Relaxed crystal structures

RuO4 (P-43n), relaxed in r2SCAN:
{"group": "P-43n", "cell": {"a": 8.547}, "sites": [["Ru", "2a", 0, 0, 0], ["Ru", "6c", 0.25, 0.5, 0], ["O", "8e", 0.1137, 0.1137, 0.1137], ["O", "24i", 0.1133, 0.3634, 0.3856]]}

BaRu2O8 (C2/m), relaxed in r2SCAN:
{"group": "C2/m", "cell": {"a": 10.806, "b": 5.318, "c": 6.742, "beta": 111.63}, "sites": [["Ba", "2a", 0, 0, 0], ["Ru", "4i", 0.2115, 0, 0.694], ["O", "4i", 0.1666, 0, 0.4193], ["O", "4i", 0.3828, 0, 0.8186], ["O", "8j", 0.1442, 0.2507, 0.7802]]}

RuO3 (P6322), relaxed in r2SCAN:
{"group": "P6_322", "cell": {"a": 4.721, "c": 4.34}, "sites": [["Ru", "2c", "1/3", "2/3", 0.25], ["O", "6g", 0.35, 0, 0]]}
